Relaxed surfaces of Sc15C19 (P4/mnc)

Miller indices refer to the conventional cell with roughly a = 7.5 Å, c = 14.6 Å. A slab's termination, or an adsorbate's site, needn't be the most stable one. Unless it was free, the lattice is the bulk crystal's, which may come from another functional.

A (100) slab with H added as an adsorbate (38 C, 1 H and 30 Sc atoms), relaxed in RPBE with the first 42 atoms held:
69
Lattice="7.6078 0 0 0 14.7594 0 0 0 23.3033" pbc="T T F"
C 6.61 0 6.284
Sc 6.718 2.105 6.296
Sc 6.718 12.654 6.296
C 4.533 2.481 6.916
C 4.533 12.278 6.916
Sc 4.546 0 7.073
C 4.903 3.731 7.279
C 4.903 11.029 7.279
Sc 2.298 2.155 7.74
Sc 2.298 12.605 7.74
C 2.387 0 7.812
C 5.392 4.834 7.841
C 5.392 9.925 7.841
Sc 5.554 7.38 7.989
C 0.079 2.43 8.287
C 0.079 12.33 8.287
Sc 0.045 0 8.361
C 7.589 7.38 8.617
Sc 7.577 4.953 8.665
Sc 7.577 9.806 8.665
Sc 5.465 2.222 9.119
Sc 5.465 12.538 9.119
C 5.343 0 9.227
C 2.247 4.991 9.39
Sc 2.153 7.38 9.448
C 2.247 9.769 9.39
C 2.607 3.746 9.686
C 2.607 11.013 9.686
C 3.074 2.485 9.92
C 4.556 7.38 9.941
C 3.074 12.274 9.92
Sc 3.099 0 9.953
Sc 4.539 5.227 10.161
Sc 4.539 9.532 10.161
Sc 0.735 2.153 10.642
Sc 0.735 12.607 10.642
C 0.753 0 10.863
C 6.878 4.894 10.884
Sc 6.903 7.38 10.851
C 6.878 9.865 10.884
C 6.411 3.634 11.117
C 6.411 11.126 11.117
Sc 5.965 0 11.352
C 6.058 2.385 11.418
C 6.058 12.374 11.418
C 1.556 7.38 11.625
Sc 1.646 5.152 11.659
Sc 1.646 9.607 11.659
Sc 3.782 2.407 12.128
Sc 3.782 12.352 12.128
C 3.784 0 12.191
Sc 3.872 7.38 12.414
C 3.872 4.96 12.518
C 3.872 9.799 12.518
Sc 1.752 0 12.816
C 1.599 2.549 12.988
C 6.169 7.38 13.027
C 1.598 12.21 12.988
Sc 6.1 5.219 13.054
Sc 6.1 9.541 13.054
C 1.091 3.656 13.521
C 1.091 11.103 13.521
Sc 0.744 7.38 13.739
C 0.727 4.912 13.878
C 0.727 9.847 13.878
Sc 2.895 5.176 14.449
Sc 2.896 9.582 14.449
C 2.819 7.379 14.661
H 3.547 7.383 15.522

A (100) slab with H added as an adsorbate (38 C, 1 H and 30 Sc atoms), relaxed in RPBE with the first 42 atoms held:
69
Lattice="7.6078 0 0 0 14.7594 0 0 0 23.3033" pbc="T T F"
C 6.61 0 6.284
Sc 6.718 2.105 6.296
Sc 6.718 12.654 6.296
C 4.533 2.481 6.916
C 4.533 12.278 6.916
Sc 4.546 0 7.073
C 4.903 3.731 7.279
C 4.903 11.029 7.279
Sc 2.298 2.155 7.74
Sc 2.298 12.605 7.74
C 2.387 0 7.812
C 5.392 4.834 7.841
C 5.392 9.925 7.841
Sc 5.554 7.38 7.989
C 0.079 2.43 8.287
C 0.079 12.33 8.287
Sc 0.045 0 8.361
C 7.589 7.38 8.617
Sc 7.577 4.953 8.665
Sc 7.577 9.806 8.665
Sc 5.465 2.222 9.119
Sc 5.465 12.538 9.119
C 5.343 0 9.227
C 2.247 4.991 9.39
Sc 2.153 7.38 9.448
C 2.247 9.769 9.39
C 2.607 3.746 9.686
C 2.607 11.013 9.686
C 3.074 2.485 9.92
C 4.556 7.38 9.941
C 3.074 12.274 9.92
Sc 3.099 0 9.953
Sc 4.539 5.227 10.161
Sc 4.539 9.532 10.161
Sc 0.735 2.153 10.642
Sc 0.735 12.607 10.642
C 0.753 0 10.863
C 6.878 4.894 10.884
Sc 6.903 7.38 10.851
C 6.878 9.865 10.884
C 6.411 3.634 11.117
C 6.411 11.126 11.117
Sc 5.989 0 11.318
C 6.055 2.384 11.418
C 6.054 12.375 11.418
C 1.539 7.38 11.582
Sc 1.647 5.164 11.673
Sc 1.647 9.595 11.673
Sc 3.764 2.551 12.107
Sc 3.764 12.209 12.107
C 3.795 0 12.225
Sc 3.844 7.38 12.433
C 3.876 4.935 12.51
C 3.876 9.823 12.51
Sc 1.691 0 12.8
C 1.587 2.519 12.98
C 6.183 7.379 13.003
C 1.588 12.241 12.98
Sc 6.105 5.224 13.057
Sc 6.105 9.535 13.056
H 4.127 14.754 13.31
C 1.104 3.637 13.526
C 1.104 11.123 13.527
Sc 0.74 7.38 13.727
C 0.732 4.885 13.884
C 0.732 9.874 13.884
Sc 2.913 5.277 14.505
C 2.805 7.38 14.518
Sc 2.913 9.483 14.505

A (100) slab with OH added as an adsorbate (38 C, 1 H, 1 O and 30 Sc atoms), relaxed in RPBE with the first 42 atoms held:
70
Lattice="7.6078 0 0 0 14.7594 0 0 0 23.3033" pbc="T T F"
C 6.61 0 6.284
Sc 6.718 2.105 6.296
Sc 6.718 12.654 6.296
C 4.533 2.481 6.916
C 4.533 12.278 6.916
Sc 4.546 0 7.073
C 4.903 3.731 7.279
C 4.903 11.029 7.279
Sc 2.298 2.155 7.74
Sc 2.298 12.605 7.74
C 2.387 0 7.812
C 5.392 4.834 7.841
C 5.392 9.925 7.841
Sc 5.554 7.38 7.989
C 0.079 2.43 8.287
C 0.079 12.33 8.287
Sc 0.045 0 8.361
C 7.589 7.38 8.617
Sc 7.577 4.953 8.665
Sc 7.577 9.806 8.665
Sc 5.465 2.222 9.119
Sc 5.465 12.538 9.119
C 5.343 0 9.227
C 2.247 4.991 9.39
Sc 2.153 7.38 9.448
C 2.247 9.769 9.39
C 2.607 3.746 9.686
C 2.607 11.013 9.686
C 3.074 2.485 9.92
C 4.556 7.38 9.941
C 3.074 12.274 9.92
Sc 3.099 0 9.953
Sc 4.539 5.227 10.161
Sc 4.539 9.532 10.161
Sc 0.735 2.153 10.642
Sc 0.735 12.607 10.642
C 0.753 0 10.863
C 6.878 4.894 10.884
Sc 6.903 7.38 10.851
C 6.878 9.865 10.884
C 6.411 3.634 11.117
C 6.411 11.126 11.117
Sc 5.951 0.005 11.36
C 6.046 2.385 11.401
C 6.049 12.37 11.401
C 1.526 7.389 11.56
Sc 1.677 5.155 11.694
Sc 1.66 9.592 11.697
Sc 3.77 2.453 12.134
Sc 3.766 12.324 12.143
C 3.787 14.745 12.171
C 3.859 4.998 12.372
Sc 3.854 7.384 12.414
C 3.884 9.838 12.492
Sc 1.756 0.012 12.817
C 1.614 2.547 12.927
C 1.585 12.227 12.948
C 6.203 7.379 12.997
Sc 6.105 9.511 13.079
Sc 6.026 5.191 13.226
C 1.141 3.651 13.523
C 1.096 11.124 13.518
Sc 0.764 7.339 13.739
C 0.788 4.893 13.887
C 0.724 9.88 13.885
Sc 3.095 5.268 14.495
C 2.837 7.419 14.465
Sc 2.915 9.498 14.501
O 5.026 4.636 15.092
H 5.514 4.771 15.917

A (100) slab with C added as an adsorbate (39 C and 30 Sc atoms), relaxed in RPBE with the first 42 atoms held:
69
Lattice="7.6078 0 0 0 14.7594 0 0 0 23.3033" pbc="T T F"
C 6.61 0 6.284
Sc 6.718 2.105 6.296
Sc 6.718 12.654 6.296
C 4.533 2.481 6.916
C 4.533 12.278 6.916
Sc 4.546 0 7.073
C 4.903 3.731 7.279
C 4.903 11.029 7.279
Sc 2.298 2.155 7.74
Sc 2.298 12.605 7.74
C 2.387 0 7.812
C 5.392 4.834 7.841
C 5.392 9.925 7.841
Sc 5.554 7.38 7.989
C 0.079 2.43 8.287
C 0.079 12.33 8.287
Sc 0.045 0 8.361
C 7.589 7.38 8.617
Sc 7.577 4.953 8.665
Sc 7.577 9.806 8.665
Sc 5.465 2.222 9.119
Sc 5.465 12.538 9.119
C 5.343 0 9.227
C 2.247 4.991 9.39
Sc 2.153 7.38 9.448
C 2.247 9.769 9.39
C 2.607 3.746 9.686
C 2.607 11.013 9.686
C 3.074 2.485 9.92
C 4.556 7.38 9.941
C 3.074 12.274 9.92
Sc 3.099 0 9.953
Sc 4.539 5.227 10.161
Sc 4.539 9.532 10.161
Sc 0.735 2.153 10.642
Sc 0.735 12.607 10.642
C 0.753 0 10.863
C 6.878 4.894 10.884
Sc 6.903 7.38 10.851
C 6.878 9.865 10.884
C 6.411 3.634 11.117
C 6.411 11.126 11.117
Sc 5.979 0 11.344
C 6.075 2.377 11.406
C 6.075 12.383 11.406
Sc 1.638 5.162 11.657
C 1.57 7.38 11.671
Sc 1.638 9.598 11.656
Sc 3.803 2.375 12.097
Sc 3.803 12.384 12.098
C 3.79 0 12.179
C 3.861 4.922 12.496
Sc 3.862 7.38 12.509
C 3.861 9.837 12.496
Sc 1.772 0 12.82
C 1.658 2.583 13.036
C 6.162 7.38 13.023
C 1.658 12.176 13.036
Sc 6.078 5.219 13.053
Sc 6.078 9.54 13.053
C 0.976 3.646 13.483
C 0.976 11.113 13.483
Sc 0.727 7.38 13.758
C 0.641 4.9 13.851
C 0.641 9.858 13.851
Sc 2.867 4.627 14.357
Sc 2.866 10.13 14.357
C 2.939 6.741 14.971
C 2.939 8.016 14.97

A (100) slab with C added as an adsorbate (39 C and 30 Sc atoms), relaxed in RPBE with the first 42 atoms held:
69
Lattice="7.6078 0 0 0 14.7594 0 0 0 23.3033" pbc="T T F"
C 6.61 0 6.284
Sc 6.718 2.105 6.296
Sc 6.718 12.654 6.296
C 4.533 2.481 6.916
C 4.533 12.278 6.916
Sc 4.546 0 7.073
C 4.903 3.731 7.279
C 4.903 11.029 7.279
Sc 2.298 2.155 7.74
Sc 2.298 12.605 7.74
C 2.387 0 7.812
C 5.392 4.834 7.841
C 5.392 9.925 7.841
Sc 5.554 7.38 7.989
C 0.079 2.43 8.287
C 0.079 12.33 8.287
Sc 0.045 0 8.361
C 7.589 7.38 8.617
Sc 7.577 4.953 8.665
Sc 7.577 9.806 8.665
Sc 5.465 2.222 9.119
Sc 5.465 12.538 9.119
C 5.343 0 9.227
C 2.247 4.991 9.39
Sc 2.153 7.38 9.448
C 2.247 9.769 9.39
C 2.607 3.746 9.686
C 2.607 11.013 9.686
C 3.074 2.485 9.92
C 4.556 7.38 9.941
C 3.074 12.274 9.92
Sc 3.099 0 9.953
Sc 4.539 5.227 10.161
Sc 4.539 9.532 10.161
Sc 0.735 2.153 10.642
Sc 0.735 12.607 10.642
C 0.753 0 10.863
C 6.878 4.894 10.884
Sc 6.903 7.38 10.851
C 6.878 9.865 10.884
C 6.411 3.634 11.117
C 6.411 11.126 11.117
Sc 5.969 0 11.363
C 6.068 2.384 11.449
C 6.068 12.375 11.448
Sc 1.616 5.139 11.657
C 1.482 7.38 11.689
Sc 1.616 9.621 11.657
Sc 3.797 2.394 12.125
Sc 3.798 12.365 12.125
C 3.767 0 12.189
Sc 3.776 7.38 12.192
C 3.898 4.98 12.416
C 3.898 9.78 12.416
Sc 1.748 14.758 12.819
C 1.625 2.651 13.004
C 1.624 12.11 13.004
Sc 6.088 5.084 13.06
Sc 6.088 9.676 13.06
C 1.115 3.745 13.565
C 5.962 7.38 13.609
C 1.116 11.015 13.565
Sc 0.803 7.38 13.807
C 0.796 5.014 13.932
C 0.796 9.746 13.932
C 4.769 7.38 14.28
Sc 3.055 5.089 14.356
Sc 3.055 9.671 14.356
C 3.457 7.38 14.624

A (100) slab with O added as an adsorbate (38 C, 1 O and 30 Sc atoms), relaxed in r2SCAN with the first 42 atoms held:
69
Lattice="7.541 0 0 0 14.5833 0 0 0 23.2251" pbc="T T F"
C 6.551 0 6.291
Sc 6.654 2.088 6.294
Sc 6.654 12.496 6.294
C 4.489 2.443 6.919
C 4.489 12.14 6.919
Sc 4.499 0 7.067
C 4.848 3.682 7.277
C 4.848 10.901 7.277
Sc 2.28 2.142 7.731
Sc 2.28 12.441 7.731
C 2.36 0 7.81
C 5.335 4.772 7.839
C 5.335 9.811 7.839
Sc 5.5 7.292 7.962
Sc 0.049 0 8.344
C 0.077 2.413 8.272
C 0.077 12.17 8.272
Sc 7.517 4.882 8.626
C 7.523 7.292 8.586
Sc 7.517 9.701 8.626
Sc 5.418 2.202 9.1
Sc 5.418 12.382 9.1
C 5.3 0 9.207
C 2.23 4.923 9.353
Sc 2.14 7.292 9.402
C 2.23 9.66 9.353
C 2.591 3.695 9.656
C 2.591 10.888 9.656
Sc 3.075 0 9.929
C 3.058 2.45 9.896
C 4.518 7.292 9.906
C 3.058 12.133 9.896
Sc 4.502 5.155 10.119
Sc 4.502 9.428 10.119
Sc 0.731 2.137 10.606
Sc 0.731 12.447 10.606
C 0.747 0 10.819
C 6.828 4.841 10.829
Sc 6.846 7.292 10.796
C 6.828 9.742 10.829
C 6.362 3.597 11.069
C 6.362 10.987 11.069
C 6.002 12.214 11.343
Sc 5.876 -0.001 11.351
C 5.987 2.371 11.359
C 1.481 7.32 11.494
Sc 1.634 5.094 11.599
Sc 1.654 9.475 11.655
Sc 3.738 12.154 12.124
C 3.771 14.405 12.141
C 3.737 5.036 12.152
Sc 3.825 7.26 12.355
C 3.857 9.702 12.447
Sc 3.884 2.693 12.469
Sc 1.772 0.012 12.765
C 1.589 2.518 12.843
C 1.528 12.023 12.846
C 6.124 7.239 12.932
Sc 6.052 9.37 13.019
Sc 5.955 4.999 13.121
C 1.095 3.6 13.427
C 1.065 10.944 13.451
Sc 0.739 7.208 13.681
C 0.739 4.83 13.788
C 0.722 9.706 13.824
O 4.597 3.701 14.122
Sc 3.023 5.048 14.345
C 2.817 7.238 14.385
Sc 2.892 9.309 14.447

A (100) slab with O added as an adsorbate (38 C, 1 O and 30 Sc atoms), relaxed in r2SCAN with the first 42 atoms held:
69
Lattice="7.541 0 0 0 14.5833 0 0 0 23.2251" pbc="T T F"
C 6.551 0 6.291
Sc 6.654 2.088 6.294
Sc 6.654 12.496 6.294
C 4.489 2.443 6.919
C 4.489 12.14 6.919
Sc 4.499 0 7.067
C 4.848 3.682 7.277
C 4.848 10.901 7.277
Sc 2.28 2.142 7.731
Sc 2.28 12.441 7.731
C 2.36 0 7.81
C 5.335 4.772 7.839
C 5.335 9.811 7.839
Sc 5.5 7.292 7.962
Sc 0.049 0 8.344
C 0.077 2.413 8.272
C 0.077 12.17 8.272
Sc 7.517 4.882 8.626
C 7.523 7.292 8.586
Sc 7.517 9.701 8.626
Sc 5.418 2.202 9.1
Sc 5.418 12.382 9.1
C 5.3 0 9.207
C 2.23 4.923 9.353
Sc 2.14 7.292 9.402
C 2.23 9.66 9.353
C 2.591 3.695 9.656
C 2.591 10.888 9.656
Sc 3.075 0 9.929
C 3.058 2.45 9.896
C 4.518 7.292 9.906
C 3.058 12.133 9.896
Sc 4.502 5.155 10.119
Sc 4.502 9.428 10.119
Sc 0.731 2.137 10.606
Sc 0.731 12.447 10.606
C 0.747 0 10.819
C 6.828 4.841 10.829
Sc 6.846 7.292 10.796
C 6.828 9.742 10.829
C 6.362 3.597 11.069
C 6.362 10.987 11.069
Sc 5.894 0.01 11.34
C 5.997 12.215 11.35
C 5.988 2.363 11.357
C 1.5 7.299 11.489
Sc 1.666 5.089 11.645
Sc 1.652 9.47 11.654
Sc 3.74 2.512 12.112
Sc 3.734 12.163 12.111
C 3.757 14.527 12.113
C 3.791 4.915 12.227
Sc 3.84 7.277 12.367
C 3.84 9.75 12.414
Sc 1.746 0.019 12.772
C 1.589 2.513 12.827
C 6.131 7.325 12.92
C 1.549 12.092 12.856
Sc 6.044 9.417 13.02
Sc 5.931 5.051 13.271
C 1.105 3.603 13.435
C 1.067 11.002 13.433
Sc 0.737 7.235 13.68
C 0.758 4.824 13.789
C 0.708 9.771 13.799
C 2.801 7.361 14.349
Sc 2.878 9.399 14.428
Sc 3.108 5.156 14.451
O 4.896 4.603 14.829

A (100) slab (38 C and 30 Sc atoms), relaxed in r2SCAN with the first 42 atoms held:
68
Lattice="7.541 0 0 0 14.5833 0 0 0 23.2251" pbc="T T F"
C 6.551 0 6.291
Sc 6.654 2.088 6.294
Sc 6.654 12.496 6.294
C 4.489 2.443 6.919
C 4.489 12.14 6.919
Sc 4.499 0 7.067
C 4.848 3.682 7.277
C 4.848 10.901 7.277
Sc 2.28 2.142 7.731
Sc 2.28 12.441 7.731
C 2.36 0 7.81
C 5.335 4.772 7.839
C 5.335 9.811 7.839
Sc 5.5 7.292 7.962
Sc 0.049 0 8.344
C 0.077 2.413 8.272
C 0.077 12.17 8.272
Sc 7.517 4.882 8.626
C 7.523 7.292 8.586
Sc 7.517 9.701 8.626
Sc 5.418 2.202 9.1
Sc 5.418 12.382 9.1
C 5.3 0 9.207
C 2.23 4.923 9.353
Sc 2.14 7.292 9.402
C 2.23 9.66 9.353
C 2.591 3.695 9.656
C 2.591 10.888 9.656
Sc 3.075 0 9.929
C 3.058 2.45 9.896
C 4.518 7.292 9.906
C 3.058 12.133 9.896
Sc 4.502 5.155 10.119
Sc 4.502 9.428 10.119
Sc 0.731 2.137 10.606
Sc 0.731 12.447 10.606
C 0.747 0 10.819
C 6.828 4.841 10.829
Sc 6.846 7.292 10.796
C 6.828 9.742 10.829
C 6.362 3.597 11.069
C 6.362 10.987 11.069
Sc 5.911 0 11.324
C 6.001 2.367 11.37
C 6 12.216 11.371
C 1.53 7.291 11.519
Sc 1.648 5.09 11.625
Sc 1.649 9.494 11.625
Sc 3.747 2.411 12.1
Sc 3.746 12.175 12.1
C 3.753 14.581 12.14
Sc 3.82 7.291 12.382
C 3.847 4.876 12.453
C 3.848 9.703 12.455
Sc 1.73 0.001 12.763
C 1.565 2.514 12.887
C 6.131 7.291 12.916
C 1.563 12.062 12.883
Sc 6.051 5.15 12.994
Sc 6.052 9.434 12.994
C 1.078 3.605 13.446
C 1.078 10.973 13.448
Sc 0.729 7.291 13.658
C 0.717 4.844 13.804
C 0.721 9.733 13.807
Sc 2.882 5.201 14.431
C 2.78 7.288 14.435
Sc 2.885 9.375 14.434

A (100) slab (38 C and 30 Sc atoms), relaxed in HSE06+D4 with the first 42 atoms held:
68
Lattice="7.541 0 0 0 14.5833 0 0 0 23.2251" pbc="T T F"
C 6.551 0 6.291
Sc 6.654 2.088 6.294
Sc 6.654 12.496 6.294
C 4.489 2.443 6.919
C 4.489 12.14 6.919
Sc 4.499 0 7.067
C 4.848 3.682 7.277
C 4.848 10.901 7.277
Sc 2.28 2.142 7.731
Sc 2.28 12.441 7.731
C 2.36 0 7.81
C 5.335 4.772 7.839
C 5.335 9.811 7.839
Sc 5.5 7.292 7.962
Sc 0.049 0 8.344
C 0.077 2.413 8.272
C 0.077 12.17 8.272
Sc 7.517 4.882 8.626
C 7.523 7.292 8.586
Sc 7.517 9.701 8.626
Sc 5.418 2.202 9.1
Sc 5.418 12.382 9.1
C 5.3 0 9.207
C 2.23 4.923 9.353
Sc 2.14 7.292 9.402
C 2.23 9.66 9.353
C 2.591 3.695 9.656
C 2.591 10.888 9.656
Sc 3.075 0 9.929
C 3.058 2.45 9.896
C 4.518 7.292 9.906
C 3.058 12.133 9.896
Sc 4.502 5.155 10.119
Sc 4.502 9.428 10.119
Sc 0.731 2.137 10.606
Sc 0.731 12.447 10.606
C 0.747 0 10.819
C 6.828 4.841 10.829
Sc 6.846 7.292 10.796
C 6.828 9.742 10.829
C 6.362 3.597 11.069
C 6.362 10.987 11.069
Sc 5.914 0 11.298
C 6.003 2.37 11.351
C 6.003 12.213 11.351
C 1.526 7.292 11.492
Sc 1.643 5.109 11.597
Sc 1.643 9.474 11.597
C 3.764 0 12.118
Sc 3.752 2.406 12.078
Sc 3.752 12.178 12.078
Sc 3.822 7.292 12.337
C 3.853 4.878 12.42
C 3.853 9.705 12.42
Sc 1.747 0 12.736
C 1.575 2.514 12.873
C 6.135 7.292 12.895
C 1.575 12.069 12.873
Sc 6.044 5.168 12.974
Sc 6.044 9.415 12.974
C 1.084 3.607 13.413
C 1.084 10.977 13.413
Sc 0.729 7.292 13.619
C 0.721 4.844 13.761
C 0.721 9.739 13.761
Sc 2.885 5.22 14.381
C 2.779 7.292 14.38
Sc 2.885 9.363 14.381

A (100) slab with O added as an adsorbate (38 C, 1 O and 30 Sc atoms), relaxed in HSE06+D4 with the first 42 atoms held:
69
Lattice="7.541 0 0 0 14.5833 0 0 0 23.2251" pbc="T T F"
C 6.551 0 6.291
Sc 6.654 2.088 6.294
Sc 6.654 12.496 6.294
C 4.489 2.443 6.919
C 4.489 12.14 6.919
Sc 4.499 0 7.067
C 4.848 3.682 7.277
C 4.848 10.901 7.277
Sc 2.28 2.142 7.731
Sc 2.28 12.441 7.731
C 2.36 0 7.81
C 5.335 4.772 7.839
C 5.335 9.811 7.839
Sc 5.5 7.292 7.962
Sc 0.049 0 8.344
C 0.077 2.413 8.272
C 0.077 12.17 8.272
Sc 7.517 4.882 8.626
C 7.523 7.292 8.586
Sc 7.517 9.701 8.626
Sc 5.418 2.202 9.1
Sc 5.418 12.382 9.1
C 5.3 0 9.207
C 2.23 4.923 9.353
Sc 2.14 7.292 9.402
C 2.23 9.66 9.353
C 2.591 3.695 9.656
C 2.591 10.888 9.656
Sc 3.075 0 9.929
C 3.058 2.45 9.896
C 4.518 7.292 9.906
C 3.058 12.133 9.896
Sc 4.502 5.155 10.119
Sc 4.502 9.428 10.119
Sc 0.731 2.137 10.606
Sc 0.731 12.447 10.606
C 0.747 0 10.819
C 6.828 4.841 10.829
Sc 6.846 7.292 10.796
C 6.828 9.742 10.829
C 6.362 3.597 11.069
C 6.362 10.987 11.069
C 5.983 2.377 11.343
C 6.003 12.21 11.324
Sc 5.869 14.578 11.334
C 1.474 7.32 11.464
Sc 1.632 5.115 11.577
Sc 1.648 9.458 11.634
C 3.732 5.043 12.122
Sc 3.739 12.14 12.108
C 3.776 14.364 12.113
Sc 3.825 7.26 12.319
Sc 3.88 2.748 12.439
C 3.86 9.696 12.414
Sc 1.793 0.014 12.735
C 1.592 2.523 12.813
C 1.526 12.02 12.815
C 6.127 7.239 12.908
Sc 6.042 9.347 13
Sc 5.95 5.028 13.103
C 1.097 3.607 13.388
C 1.06 10.944 13.415
Sc 0.736 7.209 13.643
C 0.739 4.83 13.75
C 0.719 9.709 13.786
O 4.59 3.733 14.094
Sc 3.025 5.074 14.306
C 2.807 7.241 14.335
Sc 2.894 9.285 14.405

A (100) slab with O added as an adsorbate (38 C, 1 O and 30 Sc atoms), relaxed in RPBE with the first 42 atoms held:
69
Lattice="7.6078 0 0 0 14.7594 0 0 0 23.3033" pbc="T T F"
C 6.61 0 6.284
Sc 6.718 2.105 6.296
Sc 6.718 12.654 6.296
C 4.533 2.481 6.916
C 4.533 12.278 6.916
Sc 4.546 0 7.073
C 4.903 3.731 7.279
C 4.903 11.029 7.279
Sc 2.298 2.155 7.74
Sc 2.298 12.605 7.74
C 2.387 0 7.812
C 5.392 4.834 7.841
C 5.392 9.925 7.841
Sc 5.554 7.38 7.989
C 0.079 2.43 8.287
C 0.079 12.33 8.287
Sc 0.045 0 8.361
C 7.589 7.38 8.617
Sc 7.577 4.953 8.665
Sc 7.577 9.806 8.665
Sc 5.465 2.222 9.119
Sc 5.465 12.538 9.119
C 5.343 0 9.227
C 2.247 4.991 9.39
Sc 2.153 7.38 9.448
C 2.247 9.769 9.39
C 2.607 3.746 9.686
C 2.607 11.013 9.686
C 3.074 2.485 9.92
C 4.556 7.38 9.941
C 3.074 12.274 9.92
Sc 3.099 0 9.953
Sc 4.539 5.227 10.161
Sc 4.539 9.532 10.161
Sc 0.735 2.153 10.642
Sc 0.735 12.607 10.642
C 0.753 0 10.863
C 6.878 4.894 10.884
Sc 6.903 7.38 10.851
C 6.878 9.865 10.884
C 6.411 3.634 11.117
C 6.411 11.126 11.117
C 6.035 2.393 11.402
C 6.056 12.37 11.385
Sc 5.919 14.756 11.384
C 1.488 7.407 11.557
Sc 1.645 5.159 11.655
Sc 1.666 9.587 11.712
C 3.769 5.108 12.217
Sc 3.765 12.306 12.162
C 3.803 14.551 12.185
Sc 3.855 7.351 12.415
Sc 3.918 2.763 12.538
C 3.893 9.806 12.511
Sc 1.796 0.008 12.811
C 1.609 2.556 12.917
C 1.55 12.173 12.923
C 6.182 7.324 13.012
Sc 6.104 9.474 13.086
Sc 6.017 5.081 13.19
C 1.12 3.652 13.507
C 1.083 11.08 13.526
Sc 0.755 7.3 13.755
C 0.757 4.894 13.875
C 0.729 9.832 13.906
O 4.639 3.764 14.213
Sc 3.054 5.133 14.427
C 2.847 7.337 14.47
Sc 2.922 9.429 14.519

A (100) slab with O added as an adsorbate (38 C, 1 O and 30 Sc atoms), relaxed in RPBE with the first 42 atoms held:
69
Lattice="7.6078 0 0 0 14.7594 0 0 0 23.3033" pbc="T T F"
C 6.61 0 6.284
Sc 6.718 2.105 6.296
Sc 6.718 12.654 6.296
C 4.533 2.481 6.916
C 4.533 12.278 6.916
Sc 4.546 0 7.073
C 4.903 3.731 7.279
C 4.903 11.029 7.279
Sc 2.298 2.155 7.74
Sc 2.298 12.605 7.74
C 2.387 0 7.812
C 5.392 4.834 7.841
C 5.392 9.925 7.841
Sc 5.554 7.38 7.989
C 0.079 2.43 8.287
C 0.079 12.33 8.287
Sc 0.045 0 8.361
C 7.589 7.38 8.617
Sc 7.577 4.953 8.665
Sc 7.577 9.806 8.665
Sc 5.465 2.222 9.119
Sc 5.465 12.538 9.119
C 5.343 0 9.227
C 2.247 4.991 9.39
Sc 2.153 7.38 9.448
C 2.247 9.769 9.39
C 2.607 3.746 9.686
C 2.607 11.013 9.686
C 3.074 2.485 9.92
C 4.556 7.38 9.941
C 3.074 12.274 9.92
Sc 3.099 0 9.953
Sc 4.539 5.227 10.161
Sc 4.539 9.532 10.161
Sc 0.735 2.153 10.642
Sc 0.735 12.607 10.642
C 0.753 0 10.863
C 6.878 4.894 10.884
Sc 6.903 7.38 10.851
C 6.878 9.865 10.884
C 6.411 3.634 11.117
C 6.411 11.126 11.117
Sc 5.94 0.011 11.371
C 6.038 2.384 11.4
C 6.049 12.369 11.394
C 1.507 7.385 11.554
Sc 1.682 5.151 11.707
Sc 1.666 9.581 11.712
Sc 3.762 2.533 12.146
Sc 3.761 12.326 12.149
C 3.787 14.697 12.158
C 3.83 4.988 12.296
Sc 3.873 7.367 12.427
C 3.874 9.859 12.477
Sc 1.764 0.017 12.821
C 1.612 2.556 12.898
C 1.572 12.245 12.936
C 6.19 7.413 13.002
Sc 6.099 9.524 13.086
Sc 5.981 5.128 13.358
C 1.126 3.653 13.515
C 1.087 11.14 13.508
Sc 0.752 7.324 13.755
C 0.773 4.885 13.876
C 0.717 9.899 13.881
C 2.829 7.459 14.43
Sc 3.143 5.231 14.534
Sc 2.909 9.521 14.498
O 4.945 4.694 14.943

A (100) slab with CO added as an adsorbate (39 C, 1 O and 30 Sc atoms), relaxed in RPBE with the first 42 atoms held:
70
Lattice="7.6078 0 0 0 14.7594 0 0 0 23.3033" pbc="T T F"
C 6.61 0 6.284
Sc 6.718 2.105 6.296
Sc 6.718 12.654 6.296
C 4.533 2.481 6.916
C 4.533 12.278 6.916
Sc 4.546 0 7.073
C 4.903 3.731 7.279
C 4.903 11.029 7.279
Sc 2.298 2.155 7.74
Sc 2.298 12.605 7.74
C 2.387 0 7.812
C 5.392 4.834 7.841
C 5.392 9.925 7.841
Sc 5.554 7.38 7.989
C 0.079 2.43 8.287
C 0.079 12.33 8.287
Sc 0.045 0 8.361
C 7.589 7.38 8.617
Sc 7.577 4.953 8.665
Sc 7.577 9.806 8.665
Sc 5.465 2.222 9.119
Sc 5.465 12.538 9.119
C 5.343 0 9.227
C 2.247 4.991 9.39
Sc 2.153 7.38 9.448
C 2.247 9.769 9.39
C 2.607 3.746 9.686
C 2.607 11.013 9.686
C 3.074 2.485 9.92
C 4.556 7.38 9.941
C 3.074 12.274 9.92
Sc 3.099 0 9.953
Sc 4.539 5.227 10.161
Sc 4.539 9.532 10.161
Sc 0.735 2.153 10.642
Sc 0.735 12.607 10.642
C 0.753 0 10.863
C 6.878 4.894 10.884
Sc 6.903 7.38 10.851
C 6.878 9.865 10.884
C 6.411 3.634 11.117
C 6.411 11.126 11.117
Sc 5.977 14.757 11.344
C 6.076 2.375 11.407
C 6.073 12.381 11.413
Sc 1.636 5.157 11.648
Sc 1.625 9.6 11.642
C 1.561 7.384 11.667
Sc 3.809 2.365 12.098
Sc 3.802 12.372 12.107
C 3.787 14.748 12.185
Sc 3.871 7.378 12.436
C 3.869 4.964 12.491
C 3.859 9.811 12.499
Sc 1.77 14.747 12.819
C 1.681 2.648 13.043
C 6.152 7.382 13.033
Sc 6.081 9.545 13.045
C 1.642 12.193 13.035
Sc 6.082 5.213 13.063
C 0.979 3.695 13.497
C 1.032 11.107 13.506
Sc 0.698 7.383 13.739
C 0.683 4.957 13.882
C 0.676 9.849 13.858
Sc 2.895 4.607 14.339
Sc 2.868 9.877 14.372
C 2.89 7.69 14.874
C 3.374 6.708 15.533
O 3.806 5.662 16.071
